Relaxed surfaces of W2Nb3Si3C (C2/m)

Miller indices refer to the conventional cell with roughly a = 7.5 Å, b = 12.9 Å, c = 5.3 Å, beta = 90.0°. A slab's termination, or an adsorbate's site, needn't be the most stable one. Unless it was free, the lattice is the bulk crystal's, which may come from another functional.

A (010) slab (4 C, 12 Nb, 12 Si and 8 W atoms), relaxed in r2SCAN+rVV10:
36
Lattice="5.3451 0 0 -0.0376 7.3648 0 0 0 26.3292" pbc="T T F"
Si 1.253 2.15 7.365
Si 4.055 5.215 7.365
Nb 2.673 0 7.822
W 0 0 7.927
Nb 3.989 2.743 8.41
Nb 1.319 4.621 8.41
C -0.019 3.682 9.911
C 2.654 3.682 9.942
Si 4.052 0.619 9.961
W 1.309 2.022 9.996
W 3.998 5.343 9.996
Si 1.255 6.746 9.961
Nb 3.985 2.772 11.434
Nb 1.323 4.593 11.434
W 0 0 12.105
Nb 2.673 0 12.117
Si 1.238 2.197 12.537
Si 4.07 5.168 12.537
Si 4.089 1.485 13.793
Si 1.219 5.88 13.793
W -0.019 3.682 14.224
Nb 2.654 3.682 14.212
Nb 1.341 0.91 14.895
Nb 3.966 6.455 14.895
W 4.017 1.661 16.334
W 1.29 5.704 16.334
C 0 0 16.419
C 2.673 0 16.387
Si 1.274 3.064 16.368
Si 4.034 4.301 16.368
Nb 1.337 0.939 17.919
Nb 3.97 6.426 17.919
W -0.019 3.682 18.402
Nb 2.654 3.682 18.507
Si 4.073 1.533 18.964
Si 1.234 5.832 18.964

A (10-1) slab (10 C, 30 Nb, 30 Si and 20 W atoms), relaxed in r2SCAN+rVV10:
90
Lattice="9.1222 0 0 0 12.8142 0 0 0 24.6669" pbc="T T F"
Si 5.062 0 7.474
Si 4.278 3.891 7.783
Si 4.278 8.923 7.783
C 1.699 0 7.9
Nb 0.257 1.553 7.868
Si 8.107 3.866 7.854
Si 8.107 8.948 7.854
Nb 0.257 11.262 7.868
Nb 1.629 4.226 8.002
C 6.249 6.407 7.952
Nb 1.629 8.588 8.002
W 6.158 2.205 8.078
W 6.158 10.609 8.078
Si 7.345 0 8.168
W 8.248 6.407 8.316
W 4.288 6.407 8.36
Nb 3.177 1.492 8.571
Nb 3.177 11.322 8.571
Si 1.807 6.407 9.334
Nb 6.25 4.813 9.632
Nb 6.25 8.001 9.632
Nb 7.767 2.108 10.121
Si 1.262 2.591 10.063
W 3.155 4.299 10.149
W 3.155 8.515 10.149
Si 1.262 10.223 10.063
Nb 7.767 10.706 10.121
W 1.098 0 10.239
C 3.246 0 10.156
C 7.725 6.407 10.248
W 5.46 0 10.289
Si 5.118 2.569 10.315
Si 5.118 10.245 10.315
Nb 0.134 4.884 10.778
Nb 0.134 7.93 10.778
Si 4.485 6.407 10.905
Si 8.017 0 11.671
Nb 3.249 1.517 11.759
Nb 3.249 11.297 11.759
Si 7.328 3.81 12.17
W 7.099 6.407 12.229
Si 7.328 9.004 12.17
C 4.731 0 12.333
W 0.17 2.133 12.333
Nb 4.731 4.244 12.333
C 0.17 6.407 12.333
Nb 4.731 8.57 12.333
W 0.17 10.681 12.333
W 2.363 6.407 12.438
Si 2.134 3.81 12.497
Si 2.134 9.004 12.497
Nb 6.213 1.517 12.908
Nb 6.213 11.297 12.908
Si 1.445 0 12.996
Si 4.977 6.407 13.762
Nb 0.206 4.884 13.889
Nb 0.206 7.93 13.889
W 4.002 0 14.378
W 8.364 0 14.428
Si 4.344 2.569 14.352
C 1.737 6.407 14.419
Si 4.344 10.245 14.352
C 6.216 0 14.511
Nb 1.695 2.108 14.545
W 6.307 4.299 14.518
W 6.307 8.515 14.518
Nb 1.695 10.706 14.545
Si 8.2 2.591 14.604
Si 8.2 10.223 14.604
Nb 3.212 4.813 15.035
Nb 3.212 8.001 15.035
Si 7.655 6.407 15.333
Nb 6.285 1.492 16.096
Nb 6.285 11.322 16.096
W 5.174 6.407 16.307
W 1.215 6.407 16.351
Si 2.117 0 16.499
W 3.305 2.205 16.589
W 3.305 10.609 16.589
Nb 7.833 4.226 16.665
C 3.213 6.407 16.715
Nb 7.833 8.588 16.665
C 7.763 0 16.767
Nb 0.083 1.553 16.799
Si 1.355 3.866 16.813
Si 1.355 8.948 16.813
Nb 0.083 11.262 16.799
Si 5.184 3.891 16.884
Si 5.184 8.923 16.884
Si 4.4 0 17.193

A (001) slab (8 C, 24 Nb, 24 Si and 16 W atoms), relaxed in r2SCAN+rVV10:
72
Lattice="7.39 0 0 -0.0499 12.7708 0 0 0 25.4702" pbc="T T F"
Nb 3.653 2.083 7.589
Nb 7.339 8.507 7.571
C 3.784 6.439 7.671
Si 5.979 2.573 8.591
Si 5.717 10.15 8.57
Si 2.832 12.71 8.639
Si 2.108 3.743 8.694
Nb 1.993 6.417 8.728
Si 2.222 8.999 8.655
Nb 4.528 4.824 8.781
Si 6.728 6.357 8.765
W 4.594 7.817 8.879
Nb 5.49 0.007 8.97
Nb 0.777 11.123 8.965
W 0.913 1.537 9.141
W 7.37 4.232 9.933
W 3.643 10.642 9.915
W 3.704 2.112 10.105
C 3.659 6.341 10.147
W -0.03 8.527 10.089
C 7.279 12.735 10.096
Si 5.175 3.788 11.323
Si 0.681 6.365 11.287
Si 5.188 9.034 11.292
Si 1.52 2.652 11.353
W 2.835 4.898 11.435
Nb 5.434 6.402 11.423
Nb 2.791 7.9 11.41
Si 1.446 10.17 11.365
W 6.479 11.284 11.437
Si 4.326 12.738 11.379
Nb 1.706 12.769 11.429
Nb 6.49 1.533 11.455
Nb -0.009 4.258 12.656
C 3.67 6.39 12.729
Nb 3.651 10.614 12.651
C 7.327 12.743 12.741
Nb 3.665 2.103 12.814
Nb 7.345 8.519 12.819
W 0.822 1.464 14.035
Nb 4.556 4.829 14.015
Nb 1.901 6.363 14.041
W 4.518 7.848 14.033
Nb 5.562 12.73 14.047
Si 5.871 2.573 14.147
Si 2.137 3.71 14.117
Si 6.67 6.395 14.092
Si 2.16 8.963 14.105
Nb 0.815 11.232 14.06
Si 5.809 10.099 14.178
Si 2.926 12.768 14.183
C 7.388 0.021 15.323
W 7.343 4.25 15.366
C 3.717 6.397 15.374
W 3.636 10.605 15.381
W 3.676 2.129 15.537
W 7.353 8.49 15.555
W 2.744 4.824 16.329
Nb 5.556 6.355 16.5
Nb 2.829 8.01 16.505
W 6.403 11.315 16.592
Si 4.318 0.005 16.706
Nb 6.518 1.537 16.689
Nb 1.613 12.715 16.742
Si 1.549 2.619 16.776
Si 0.775 6.423 16.831
Si 1.385 10.134 16.815
Si 5.067 3.789 16.879
Si 5.279 8.982 16.9
C 7.213 12.693 17.799
Nb 0.003 4.279 17.881
Nb 3.658 10.626 17.9

A (132) slab (10 C, 30 Nb, 30 Si and 20 W atoms), relaxed in r2SCAN+rVV10:
90
Lattice="9.1094 0 0 -0.0736 12.7707 0 0 0 24.6662" pbc="T T F"
Si 7.86 0.054 7.428
Nb 3.128 1.557 7.835
Si 7.038 3.731 7.805
Si 7.018 8.961 7.789
Si 1.771 9.071 7.777
C 4.57 0.019 7.865
Si 1.801 3.833 7.902
W 8.991 2.19 8.041
Nb 4.448 4.197 7.995
C 9.03 6.357 7.961
Nb 4.367 8.637 7.996
W 8.912 10.622 8.041
W 3.082 11.28 8
Si 1.102 0.01 8.128
Nb 2.016 6.442 8.214
Nb 7.009 6.365 8.209
W 5.973 1.438 8.613
Nb 5.937 11.28 8.571
Si 4.577 6.416 9.399
W 9.071 4.879 9.58
Nb 9.052 7.962 9.566
Nb 1.443 2.148 10.127
Si 4.082 2.598 10.056
W 5.955 4.299 10.141
W 5.923 8.491 10.136
Si 4.002 10.128 10.096
Nb 1.388 10.647 10.112
Si 7.924 2.656 10.242
C 1.399 6.406 10.208
C 5.972 12.76 10.153
Nb 8.304 0.036 10.251
Si 7.861 10.191 10.297
Nb 3.793 12.756 10.261
Nb 2.885 4.858 10.76
W 2.876 7.877 10.817
Si 7.327 6.385 10.851
Si 1.621 0.014 11.653
Nb 6.097 1.536 11.74
W 6.014 11.285 11.703
Si 1.004 3.753 12.206
Si 1.002 8.975 12.183
C 7.547 0.003 12.333
W 2.985 2.118 12.329
Nb 7.527 4.232 12.338
Nb 0.743 6.368 12.266
C 2.955 6.388 12.333
Nb 7.493 8.544 12.328
W 2.926 10.658 12.337
Nb 5.168 6.409 12.4
Si 4.909 3.802 12.483
Si 4.907 9.024 12.461
Nb 8.922 11.24 12.927
W 9.006 1.491 12.963
Si 4.289 12.763 13.013
W 3.035 4.899 13.849
Si 7.693 6.391 13.815
Nb 3.026 7.919 13.906
Nb 2.118 0.02 14.405
Si 7.159 2.585 14.369
Si 7.096 10.12 14.424
Nb 6.715 12.74 14.415
C 9.048 0.016 14.513
W -0.012 4.286 14.53
C 4.511 6.37 14.458
W -0.045 8.477 14.526
Nb 4.468 10.628 14.539
Nb 4.522 2.13 14.554
Si 1.908 2.648 14.571
Si 1.829 10.178 14.61
Nb 5.968 4.814 15.1
W 5.949 7.897 15.086
Si 1.333 6.361 15.267
Nb 9.082 1.497 16.096
W -0.062 11.338 16.053
Nb 3.894 6.334 16.452
Nb 8.011 6.411 16.457
Si 4.809 12.766 16.538
W 6.108 2.154 16.625
W 6.029 10.587 16.625
W 2.829 1.496 16.666
Nb 1.543 4.139 16.67
C 5.99 6.419 16.705
Nb 1.462 8.579 16.671
Si 4.109 8.943 16.765
Nb 2.782 11.219 16.831
C 1.341 12.757 16.801
Si 4.139 3.706 16.889
Si 8.002 3.816 16.877
Si 7.982 9.046 16.861
Si 7.159 12.722 17.238

A (021) slab (12 C, 36 Nb, 36 Si and 24 W atoms), relaxed in r2SCAN+rVV10:
108
Lattice="9.1094 0 0 -3.199 13.4921 0 0 0 27.2352" pbc="T T F"
C 2.978 2.403 7.465
Nb 0.964 2.593 7.723
Nb 5.066 2.711 7.797
Si 0.893 5.212 8.079
Si 4.767 5.324 8.102
Nb 7.363 4.827 8.201
Nb 1.443 11.726 8.165
Si 4.053 11.957 8.202
Si -1.148 11.935 8.498
Si 7.613 2.23 8.6
W -0.009 0.108 8.848
W 3.064 0.783 8.795
W 2.782 6.741 8.819
Si 1.659 9.068 8.793
W 6.044 7.375 9.007
Nb 2.955 3.75 9.414
C -1.663 8.824 9.36
Nb 6.016 0.41 9.603
C 4.484 2.101 9.648
Nb -0.188 7.184 9.558
Nb 6.042 10.419 9.645
Si 4.031 8.722 9.703
Si 1.247 1.864 10.209
W -0.188 4.05 10.169
W 2.794 10.891 10.197
W -0.228 10.02 10.408
W 5.941 3.269 10.646
Si 7.015 5.65 10.645
Si 0.811 12.426 10.601
Si 1.75 5.639 10.829
Nb 4.389 6.152 10.805
Si 4.731 12.403 10.836
Nb -1.779 12.841 10.92
C -0.119 8.178 11.494
Nb 3.826 1.39 11.576
C 6.036 1.393 11.6
Nb 6.805 8.113 11.591
Nb 2.088 8.177 11.594
Nb 8.22 1.383 11.674
Nb 4.401 10.148 12.196
Nb 1.422 3.45 12.258
Si 4.041 3.896 12.253
Si -2.089 10.624 12.26
Si 7.926 3.848 12.52
W -0.099 6.255 12.498
Si 1.819 10.616 12.553
W 2.893 12.983 12.599
W 5.946 5.444 12.929
Si 1.634 0.917 13.035
Si 4.591 7.661 12.979
W -0.179 12.178 12.957
Nb -0.061 9.103 13.497
Nb 6.101 2.315 13.611
Nb 2.839 5.83 13.624
C 1.383 7.467 13.571
C 7.557 0.678 13.664
Nb 5.801 12.534 13.738
Si 7.305 7.228 14.2
Si 4.348 0.484 14.256
W 2.993 2.701 14.306
W 5.92 9.46 14.278
W 2.847 8.654 14.636
W -0.072 1.89 14.737
Si 1.013 4.297 14.716
Si 3.922 11.021 14.682
Si 4.898 4.249 14.982
Nb 7.517 4.695 14.977
Si -1.28 11.013 14.975
Nb 1.339 11.489 15.039
Nb 2.134 0.032 15.644
Nb 0.72 6.762 15.561
C 2.903 6.752 15.635
Nb 3.653 13.46 15.641
Nb 5.114 6.755 15.659
C 5.859 13.459 15.742
Nb -1.59 8.796 16.315
Nb 4.55 1.993 16.43
Si 7.19 2.506 16.406
Si 1.009 9.234 16.399
Si 1.925 2.495 16.591
W 2.998 4.876 16.589
Si 4.929 9.211 16.634
W 5.968 11.617 16.827
Si -1.417 6.281 17.026
W 2.947 10.746 17.039
W 0.018 4.095 17.066
Si 1.71 12.915 17.532
C 4.456 6.044 17.588
Nb 2.923 7.735 17.633
Nb -0.302 11.218 17.59
Nb 0.018 0.961 17.678
Nb 5.984 4.395 17.821
C -1.707 12.813 17.876
W 2.895 0.77 18.228
W 6.157 1.404 18.416
W 5.875 7.362 18.44
W -0.162 8.037 18.387
Si 4.082 12.569 18.442
Si 1.326 5.915 18.635
Si -2.221 9.702 18.737
Nb 1.577 3.318 19.034
Si 1.687 9.68 19.033
Si 4.172 2.821 19.133
Nb 4.297 9.911 19.07
Si 8.046 2.933 19.157
Nb 3.874 5.434 19.438
Nb -1.134 5.552 19.512
C 5.961 5.742 19.77

A (100) slab (6 C, 18 Nb, 18 Si and 12 W atoms), relaxed in r2SCAN+rVV10:
54
Lattice="5.3451 0 0 0 12.8142 0 0 0 25.5348" pbc="T T F"
Si 4.012 2.521 7.577
Si 4.012 10.293 7.577
W 3.965 0 7.674
Nb 1.301 1.627 8.267
Nb 1.301 11.187 8.267
Si 4.179 6.407 8.455
Nb 2.641 4.278 9.032
Nb 2.641 8.536 9.032
C 0.032 0 9.067
C 2.606 0 9.127
W 5.32 4.195 9.092
W 5.32 8.619 9.092
Si 1.14 6.407 9.411
Nb 3.963 1.514 10.06
Nb 3.963 11.3 10.06
Si 1.295 2.591 10.589
Si 1.295 10.223 10.589
W 1.309 0 10.757
W 4.041 6.407 11.104
Si 4.07 3.865 11.259
Si 4.07 8.949 11.259
Nb 1.356 4.891 11.86
Nb 1.356 7.924 11.86
Si 4.143 0 12.156
Nb 2.691 2.13 12.767
W 0.019 2.178 12.767
C 0.019 6.407 12.767
C 2.691 6.407 12.767
W 0.019 10.636 12.767
Nb 2.691 10.684 12.767
Si 1.24 0 13.379
Nb 4.027 4.891 13.674
Nb 4.027 7.924 13.674
Si 1.313 3.865 14.276
Si 1.313 8.949 14.276
W 1.342 6.407 14.43
W 4.074 0 14.778
Si 4.088 2.591 14.946
Si 4.088 10.223 14.946
Nb 1.42 1.514 15.475
Nb 1.42 11.3 15.475
Si 4.242 6.407 16.124
C 2.777 0 16.408
W 0.063 4.195 16.443
W 0.063 8.619 16.443
C 0.005 0 16.468
Nb 2.742 4.278 16.503
Nb 2.742 8.536 16.503
Si 1.204 6.407 17.08
Nb 4.082 1.627 17.268
Nb 4.082 11.187 17.268
W 1.417 0 17.86
Si 1.371 2.521 17.958
Si 1.371 10.293 17.958

A (110) slab (4 C, 12 Nb, 12 Si and 8 W atoms), relaxed in r2SCAN+rVV10:
36
Lattice="5.3451 0 0 -0.0188 7.3899 0 0 0 26.4303" pbc="T T F"
Si 1.062 1.539 7.347
Si 4.002 5.879 7.414
Nb 2.603 3.683 7.857
W 5.248 3.697 7.991
Nb 1.336 6.486 8.404
W 4.065 0.853 8.626
Nb 1.348 1.729 10.01
Si 3.998 2.989 10.022
Si 1.279 4.386 9.998
C -0.006 7.373 9.986
C 2.646 7.368 10.012
Nb 3.988 5.633 10.086
W 1.299 6.536 11.437
Nb 3.989 0.861 11.547
W 0.01 3.689 12.136
Nb 2.675 3.715 12.176
Si 1.264 1.48 12.591
Si 4.129 5.872 12.667
Si 4.1 2.24 13.839
Si 1.216 5.238 13.763
W 0.009 0.031 14.294
Nb 2.689 0.005 14.254
Nb 1.375 2.859 14.883
W 4.046 4.574 14.993
Nb 1.357 5.477 16.345
Si 1.366 0.731 16.408
Nb 4.016 1.991 16.421
C 0.006 3.737 16.445
C 2.7 3.742 16.418
Si 4.066 6.724 16.432
W 1.299 2.867 17.804
Nb 4.009 4.624 18.026
W 0.116 0.023 18.439
Nb 2.761 0.037 18.573
Si 1.343 5.231 19.016
Si 4.302 2.181 19.083

A (111) slab (12 C, 36 Nb, 36 Si and 24 W atoms), relaxed in r2SCAN+rVV10:
108
Lattice="9.1094 0 0 3.0517 13.4815 0 0 0 27.2143" pbc="T T F"
C 5.991 10.968 7.429
Nb 3.974 10.834 7.735
Nb 8.073 10.861 7.754
Si 3.955 8.192 8.109
Si 7.172 1.495 8.188
Nb 4.587 1.785 8.178
Si 7.841 8.297 8.192
Nb 10.479 8.722 8.181
Si 1.898 1.69 8.455
Si 10.637 11.327 8.598
Si 4.79 4.489 8.749
Nb 6.066 12.772 8.696
Nb 9.154 6.102 8.829
W 5.906 6.763 8.808
W 12.127 13.42 8.808
C 1.469 4.688 9.358
W 5.98 9.804 9.364
W 2.893 6.265 9.616
C 7.5 11.42 9.618
W 9.044 13.069 9.644
Si 7.172 4.761 9.69
W 9.225 3.13 9.766
W 5.945 2.624 10.188
W 2.889 9.459 10.161
Si 4.286 11.629 10.191
Nb 2.951 3.427 10.421
Si 4.032 1.01 10.614
Si 10.14 7.783 10.608
Nb 8.995 10.165 10.596
Si 4.858 7.9 10.746
Si 7.903 1.122 10.75
Nb 7.486 7.364 10.804
Nb 1.402 0.649 10.895
C 3.006 5.317 11.503
Nb 5.222 5.374 11.564
Nb 9.918 5.366 11.603
Nb 6.875 12.053 11.561
C 9.081 12.083 11.587
Nb 11.263 12.158 11.639
Nb 7.546 3.352 12.186
Nb 4.51 10.048 12.24
Si 1.03 2.83 12.278
Si 7.094 9.555 12.295
Si 4.932 2.952 12.543
Nb 3.045 7.304 12.519
Si 10.995 9.708 12.534
Nb 6.083 0.576 12.595
W 2.994 1.333 12.943
W 9.059 8.05 12.911
Si 7.714 5.852 12.961
Si 4.699 12.592 13.021
W 3.053 4.442 13.444
C 4.507 6.028 13.571
W 9.158 11.219 13.551
C 10.609 12.804 13.643
W 5.958 7.614 13.663
W 9.012 0.91 13.77
Si 10.418 6.241 14.193
W 9.071 4.018 14.271
W 6.058 10.783 14.303
Si 7.402 12.98 14.253
Nb 5.982 4.775 14.62
Si 7.133 2.4 14.672
Si 4.121 9.125 14.68
Nb 2.962 11.529 14.696
Si 1.925 2.521 14.937
Si 8.023 9.278 14.919
Nb 4.518 1.999 15.028
Nb 10.606 8.785 14.974
Nb 3.853 6.675 15.575
C 6.036 6.75 15.628
Nb 5.198 13.467 15.612
C 9.059 0.035 15.711
Nb 8.241 6.779 15.653
Nb 9.894 13.459 15.651
Nb 1.554 4.702 16.319
Nb 7.631 11.469 16.41
Si 4.162 4.23 16.464
Si 10.258 10.933 16.469
Si 8.033 4.341 16.6
Nb 6.121 8.668 16.618
Si 4.976 11.05 16.606
Nb 9.113 1.924 16.793
W 6.119 2.727 17.026
Si 1.721 7.203 17.024
W 3.118 9.374 17.053
W 2.84 2.221 17.448
Si 4.893 0.591 17.524
W 6.072 5.764 17.57
C 7.617 7.413 17.596
W 3.114 12.568 17.598
C 1.486 0.663 17.856
W 9.136 9.029 17.85
W 2.989 5.413 18.406
W 9.21 12.07 18.406
Nb 5.962 12.73 18.385
Si 7.275 0.862 18.465
Nb 9.051 6.061 18.518
Si 4.479 7.506 18.616
Si 1.058 3.661 18.759
Nb 7.477 3.566 19.036
Si 4.892 3.857 19.026
Nb 4.638 10.111 19.033
Si 7.275 10.535 19.022
Si 11.161 10.641 19.106
Nb 2.033 7.999 19.48
Nb 7.044 7.972 19.46
C 9.125 7.865 19.785

A (11-1) slab (6 C, 18 Nb, 18 Si and 12 W atoms), relaxed in r2SCAN+rVV10 with the first 18 atoms held:
54
Lattice="7.39 0 0 3.6836 8.3454 0 0 0 26.4474" pbc="T T F"
Si 1.496 0.646 11.48
Nb 3.705 6.798 11.484
Si 2.99 4.269 11.766
Nb 5.665 4.288 11.845
W 3.708 1.811 12.162
Si 8.927 8.102 12.252
Nb 8.263 3.141 12.802
C 7.41 5.162 12.847
Nb 6.557 7.184 12.893
Si 5.894 2.223 13.443
W 7.43 0.168 13.532
Nb 9.156 6.037 13.849
Si 4.441 6.055 13.928
Si 2.251 1.333 14.215
Nb 3.725 3.527 14.211
W 6.569 4.899 14.817
C 7.417 6.883 14.892
W 4.582 0.522 14.968
Nb 3.816 3.432 7.445
Si 5.152 5.622 7.392
Si 2.967 0.897 7.67
Nb 5.534 1.019 8.125
Si 8.934 4.804 8.098
W 7.253 6.762 8.103
C 7.382 1.757 8.67
Nb 6.548 3.799 8.84
Nb 4.574 8.157 8.913
Si 9.588 7.006 9.044
W 3.725 5.045 9.453
Nb 1.742 2.604 9.675
Si 4.414 2.642 9.889
Nb 3.766 0.058 10.136
Si 5.922 6.228 10.127
W 6.547 1.506 10.825
C 7.441 3.462 10.791
W 8.296 5.443 10.869
Nb 7.483 1.904 15.613
Si 8.911 4.145 15.647
Nb 5.654 7.67 15.912
Si 10.418 7.722 15.894
Si 5.296 3.132 16.186
W 3.808 5.291 16.328
C 3.799 0.228 16.846
Nb 2.85 2.297 16.935
Nb 8.332 6.471 16.909
W 7.328 3.656 17.655
Nb 5.604 1.064 17.784
Si 6.064 5.862 18.217
Si 0.756 1.199 18.294
Nb 3.684 6.929 18.332
Si 2.232 4.652 18.408
W 4.625 3.698 18.522
W 2.957 0.092 18.591
C 3.883 1.873 19.007

A (130) slab (6 C, 18 Nb, 18 Si and 12 W atoms), relaxed in r2SCAN+rVV10:
54
Lattice="5.3451 0 0 -0.0564 12.7708 0 0 0 25.6547" pbc="T T F"
Nb 1.37 0.021 7.541
Si 1.19 2.557 7.601
Si 1.252 10.225 7.66
Si 1.028 6.377 8.408
Nb 3.983 11.112 8.375
W 4.085 1.554 8.482
Nb 2.651 4.261 9.06
Nb 2.651 8.47 9.078
C 2.666 12.764 9.106
C 5.283 12.752 9.089
W 5.321 4.183 9.167
W -0.034 8.569 9.178
Si 4.132 6.38 9.592
Nb 1.383 1.522 10.028
W 1.316 11.325 10.027
Si 4.014 2.598 10.655
Si 3.981 10.125 10.675
Nb 3.953 12.73 10.865
Nb 1.317 6.418 11.09
Si 1.287 3.838 11.327
Si 1.262 9.016 11.29
Nb 3.994 4.876 11.969
W 3.987 7.88 11.984
Si 1.24 0.002 12.114
Nb 2.67 2.128 12.826
W 0.001 2.158 12.822
C -0.019 6.4 12.827
C 2.654 6.4 12.827
W -0.039 10.642 12.833
Nb 2.638 10.672 12.829
Si 4.124 0.027 13.541
W 1.32 4.92 13.671
Nb 1.313 7.924 13.685
Si 4.021 8.961 14.328
Si 4.045 3.783 14.365
Nb 3.991 6.382 14.565
Nb 1.355 0.07 14.789
Si 1.326 2.675 14.979
Si 1.294 10.202 15
W 3.992 1.475 15.627
Nb 3.925 11.278 15.626
Si 1.175 6.42 16.063
C 2.641 0.035 16.549
W -0.004 4.231 16.477
W -0.013 8.617 16.487
C 0.025 0.048 16.566
Nb 2.657 4.33 16.577
Nb 2.657 8.538 16.595
Si 4.279 6.423 17.247
W 1.222 11.246 17.173
Nb 1.325 1.688 17.28
Si 4.056 2.575 17.995
Nb 3.994 0.008 18.114
Si 4.117 10.243 18.054

A (20-1) slab (8 C, 24 Nb, 24 Si and 16 W atoms), relaxed in r2SCAN+rVV10 with the first 26 atoms held:
72
Lattice="9.1314 0 0 0.1403 9.1304 0 0 0 26.031" pbc="T T F"
Si 0.649 0.639 10.881
W 3.15 0.089 11.056
W 0.138 3.148 11.056
C 6.28 6.184 11.056
Si 2.639 2.598 11.23
Si 6.731 3.02 11.563
Si 3.123 6.684 11.563
W 4.81 4.737 11.696
Nb 7.759 5.537 12.546
Nb 5.656 7.673 12.546
Nb 7.8 0.792 12.591
Nb 4.711 1.644 12.568
Nb 1.716 4.685 12.568
C 7.85 7.73 12.568
Nb 0.912 7.787 12.591
W 1.617 1.592 13.44
Si 8.828 3.309 13.574
Si 3.445 8.776 13.574
Si 3.789 3.731 13.906
C 0.148 0.145 14.081
W 6.29 3.181 14.081
W 3.278 6.24 14.081
Si 5.779 5.69 14.256
Si 6.123 0.645 14.588
Si 0.739 6.112 14.588
W 7.95 7.829 14.721
Si 6.256 2.6 7.511
Si 2.695 6.215 7.511
W 4.528 4.459 7.693
Si 6.885 6.78 7.867
C 3.138 3.09 7.96
Si 8.706 8.573 8.053
W 6.123 0.102 8.162
W 0.196 6.121 8.162
Si 3.644 0.05 8.433
Si 0.106 3.642 8.433
W 1.885 1.856 8.93
Nb 7.825 1.633 9.421
Nb 1.753 7.798 9.421
Nb 6.959 4.659 9.515
Nb 4.765 6.886 9.515
Nb 4.677 2.385 9.616
Nb 2.457 4.64 9.616
C 4.698 4.627 9.639
W 7.751 7.632 10.4
Si 5.741 0.229 10.582
Si 0.318 5.737 10.582
Nb 8.604 1.616 15.543
Nb 1.748 8.578 15.543
C 1.684 1.658 15.563
Nb 3.88 1.694 15.588
Nb 1.753 3.854 15.588
Nb 7.871 4.747 15.654
Nb 4.868 7.797 15.654
W 4.704 4.633 16.355
Si 6.426 2.728 16.526
Si 2.827 6.383 16.526
W 6.283 0.283 17.138
C 3.237 3.188 17.138
W 0.38 6.278 17.138
Si 7.11 7.001 17.184
Si 8.904 8.768 17.514
W 1.733 1.707 17.61
Si 3.899 0.232 18
Si 0.291 3.895 18
Nb 6.945 4.68 18.294
Nb 4.787 6.872 18.294
Nb 4.81 2.634 18.436
Nb 2.707 4.769 18.436
Nb 7.931 1.917 18.452
Nb 2.039 7.901 18.452
C 4.86 4.786 18.768

A (131) slab (8 C, 24 Nb, 24 Si and 16 W atoms), relaxed in r2SCAN+rVV10 with the first 25 atoms held:
72
Lattice="9.078 0 0 -0.1486 9.1302 0 0 0 26.8314" pbc="T T F"
Nb 1.473 5.392 11.906
W 3.57 7.52 11.898
Nb 1.504 0.648 12.019
Nb 4.539 1.497 11.964
Nb 7.516 4.543 11.961
C 1.414 7.586 11.962
W 8.336 7.651 12.027
Nb 7.574 1.455 12.813
Si 5.746 8.577 12.939
Si 0.464 3.165 12.992
Si 5.489 3.533 13.355
C 0 0 13.484
W 2.976 3.051 13.476
W 5.953 6.079 13.491
Si 3.44 5.597 13.612
Si 3.183 0.553 14.028
Si 8.466 5.966 13.976
Nb 1.355 7.675 14.154
W 0.593 1.479 14.941
Nb 7.426 8.482 14.949
C 7.516 1.545 15.005
Nb 1.414 4.587 15.007
Nb 4.39 7.633 15.004
W 5.36 1.61 15.07
Nb 7.457 3.738 15.062
Si 0.253 8.725 7.469
C 6.303 3.034 7.606
W 1.108 6.319 7.577
W 2.815 8.54 7.611
Si 0.274 3.755 7.85
Si 5.348 8.956 7.887
Nb 7.549 1.608 8.166
Nb 1.603 1.509 8.795
Nb 4.57 2.361 8.834
C 4.437 4.544 8.828
Nb 7.47 7.443 8.793
W 6.523 4.475 8.947
Nb 4.351 6.714 8.991
W 2.38 4.591 9.146
Si 8.865 5.436 9.711
Nb 1.404 7.547 9.782
Si 3.586 0.106 9.93
Si 8.652 0.388 10.232
W -0.013 2.973 10.407
W 5.987 9.074 10.415
C 2.98 6.074 10.494
Si 6.528 2.52 10.588
Si 2.523 2.833 10.927
Si 6.169 6.588 10.944
Nb 4.493 4.585 11.192
Nb 4.449 4.529 15.76
Si 2.738 2.551 15.979
Si 6.408 6.275 15.998
Si 2.349 6.655 16.39
W 2.949 0.07 16.513
C 5.977 3.036 16.546
W 8.917 6.174 16.487
Si 0.275 8.729 16.729
Nb 7.534 1.546 17.181
Si -0.022 3.65 17.288
Si 5.319 9.093 17.275
W 2.328 4.553 17.79
W 6.531 4.61 17.797
Nb 4.433 2.44 17.904
Nb 4.41 6.721 17.894
Nb 1.529 1.675 18.13
Nb 7.302 7.54 18.119
C 4.416 4.599 18.197
Nb 1.409 7.539 18.721
Si 8.861 5.437 18.942
Si 3.62 0.073 18.986
Si 8.799 0.261 19.152
